Relaxed structures: R-3m RbDyS2(10-14) on P4mm BaTiO3(210)

1 cell of RbDyS2(10-14) on 1 of BaTiO3(210), with [1-210] along [001]; the film is strained by −0.1% and −0.4% in the plane and +0.4% along its normal. The learned potential PET-MAD placed the film on the substrate, for up to three pairs of terminations. DFT then relaxed up to 6 Å on each side of the interface, with the rest of the substrate held and the rest of the film rigid, and the same atoms of each slab alone.

The interface (11 Ba, 7 Dy, 33 O, 7 Rb, 14 S and 11 Ti atoms), relaxed in r2SCAN+rVV10:
83
Lattice="4.0379 0 0 0 8.891 0 0 0 53.76" pbc="T T F"
O 1.963 1.147 7.311
Ba 4.011 5.435 7.444
O 3.969 2.899 8.1
O 1.975 7.042 8.165
Ti 2.055 2.573 8.288
Ba 0.012 0.02 8.743
O 1.955 4.552 8.898
O 1.974 1.81 9.95
Ti 2.047 6.312 9.875
O 3.962 6.265 9.906
Ba 0.009 3.605 10.845
O 1.954 8.04 10.793
Ti 2.115 0.859 11.711
O 3.939 0.886 11.673
O 1.971 5.321 11.712
O 1.974 2.667 12.582
Ba 0.013 7.113 12.582
O 1.974 0 13.471
Ti 2.087 4.446 13.471
O 3.953 4.446 13.471
Ba 0.013 1.778 14.36
O 1.974 6.224 14.36
O 1.974 3.556 15.249
Ti 2.087 8.002 15.249
O 3.953 8.002 15.249
O 1.974 0.889 16.138
Ba 0.013 5.335 16.138
Ti 2.087 2.667 17.027
O 3.953 2.667 17.027
O 1.974 7.113 17.027
Ba 0.013 0 17.916
O 1.974 4.446 17.916
O 1.974 1.778 18.805
Ti 2.087 6.224 18.805
O 3.953 6.224 18.805
Ba 0.013 3.556 19.695
O 1.974 8.002 19.695
Ti 2.087 0.889 20.584
O 3.953 0.889 20.584
O 1.974 5.335 20.584
O 1.964 2.713 21.514
Ba 0.01 7.168 21.502
O 1.964 0.065 22.283
Ti 2.093 4.503 22.299
O 3.94 4.428 22.432
Ba 4.032 1.713 23.221
O 1.957 6.17 23.229
O 3.954 7.983 24.079
Ti 2.077 7.923 24.26
O 1.982 3.542 24.396
O 1.979 0.914 25.023
Ba 4.033 5.36 25.113
Ti 2.004 2.458 25.846
O 1.978 7.086 25.776
O 3.996 2.646 26.189
Rb 4.004 7.772 27.645
S 1.987 4.729 27.789
S 1.986 1.244 28.445
Dy 4.007 3.071 28.413
S 4.004 3.086 31.104
Rb 1.985 5.727 31.071
Dy 1.985 1.198 31.232
S 4.004 8.253 31.396
S 1.985 1.25 33.953
Rb 4.003 3.821 34.19
Dy 4.003 8.268 34.187
S 1.983 6.393 34.425
S 4.004 8.318 36.947
Rb 1.984 1.998 37.183
Dy 1.984 6.446 37.18
S 4.002 4.571 37.419
S 1.985 6.496 39.941
Rb 4.003 0.176 40.177
Dy 4.003 4.623 40.174
S 1.983 2.748 40.413
S 4.004 4.663 42.967
Dy 1.984 2.827 43.187
Rb 1.986 7.199 43.193
S 4.002 0.921 43.301
Dy 4.002 0.825 45.939
S 1.985 2.734 45.948
Rb 4.008 5.337 46.426
S 1.984 7.994 46.376

The strained slab of R-3m RbDyS2(10-14) alone (7 Dy, 7 Rb and 14 S atoms), relaxed in r2SCAN+rVV10:
28
Lattice="4.0379 0 0 0 8.891 0 0 0 32" pbc="T T F"
S 1.982 4.874 6.827
Rb 4.005 7.54 6.763
S 1.982 1.252 7.248
Dy 4.001 3.151 7.264
S 4 3.062 9.885
Dy 1.981 1.16 10.003
Rb 1.98 5.678 10.01
S 4 8.222 10.218
S 1.98 1.25 12.769
Rb 3.999 3.821 13.005
Dy 3.998 8.268 13.002
S 1.978 6.393 13.241
S 3.999 8.318 15.763
Rb 1.98 1.998 15.999
Dy 1.979 6.445 15.996
S 3.997 4.57 16.235
S 1.98 6.495 18.757
Rb 3.999 0.175 18.993
Dy 3.998 4.623 18.99
S 1.978 2.748 19.229
S 3.999 4.663 21.783
Dy 1.979 2.826 22.003
Rb 1.982 7.199 22.009
S 3.997 0.92 22.117
Dy 3.997 0.825 24.755
S 1.981 2.734 24.764
Rb 4.003 5.337 25.242
S 1.98 7.994 25.191

The interface (11 Ba, 7 Dy, 33 O, 7 Rb, 14 S and 11 Ti atoms), relaxed in r2SCAN+rVV10:
83
Lattice="4.0379 0 0 0 8.891 0 0 0 53.76" pbc="T T F"
O 3.878 2.6 7.044
Ti 2.057 2.871 7.476
O 1.995 7.292 7.488
Ba 4.03 8.812 8.125
O 1.975 4.438 8.223
O 1.952 1.781 8.878
Ti 2.083 6.333 8.932
O 3.945 6.262 9.158
O 1.95 8.058 10.035
Ba 0.004 3.646 10.065
O 3.93 0.906 10.829
Ti 2.094 0.82 10.966
O 1.968 5.273 10.979
Ba 0.011 7.054 11.747
O 1.96 2.625 11.752
O 1.974 0 12.679
Ti 2.087 4.446 12.679
O 3.953 4.446 12.679
Ba 0.013 1.778 13.568
O 1.974 6.224 13.568
O 1.974 3.556 14.457
Ti 2.087 8.002 14.457
O 3.953 8.002 14.457
O 1.974 0.889 15.347
Ba 0.013 5.335 15.347
Ti 2.087 2.667 16.236
O 3.953 2.667 16.236
O 1.974 7.113 16.236
Ba 0.013 0 17.125
O 1.974 4.446 17.125
O 1.974 1.778 18.014
Ti 2.087 6.224 18.014
O 3.953 6.224 18.014
Ba 0.013 3.556 18.903
O 1.974 8.002 18.903
Ti 2.087 0.889 19.792
O 3.953 0.889 19.792
O 1.974 5.335 19.792
O 1.972 2.69 20.689
Ba 0.013 7.129 20.702
O 1.972 0.042 21.549
Ti 2.122 4.476 21.543
O 3.933 4.452 21.584
Ba 0.014 1.728 22.396
O 1.954 6.209 22.468
O 1.96 3.583 23.357
Ti 2.054 7.864 23.39
O 3.955 7.984 23.358
O 1.937 0.82 24.408
Ba 0.01 5.316 24.743
Ti 2.092 2.666 24.908
O 3.942 2.5 25.019
O 1.974 7.177 25.083
Ba 4.004 8.816 25.89
O 1.928 3.972 26.181
S 3.973 6.038 28.131
Dy 1.95 4.159 28.318
S 3.969 2.164 28.628
Rb 1.959 8.478 28.842
S 1.95 4.152 31.193
Dy 3.97 2.332 31.442
Rb 3.971 6.691 31.5
S 1.951 0.447 31.749
S 3.97 2.375 34.231
Dy 1.95 0.502 34.465
Rb 1.951 4.946 34.468
S 3.968 7.518 34.703
S 1.951 0.552 37.225
Rb 3.97 3.123 37.461
Dy 3.969 7.57 37.458
S 1.949 5.695 37.697
S 3.97 7.62 40.219
Rb 1.951 1.3 40.455
Dy 1.95 5.748 40.452
S 3.968 3.873 40.691
S 1.951 5.788 43.245
Dy 3.969 3.951 43.465
Rb 3.971 8.324 43.471
S 1.949 2.046 43.579
Dy 1.949 1.95 46.218
S 3.97 3.859 46.226
S 3.969 0.228 46.654
Rb 1.955 6.462 46.704
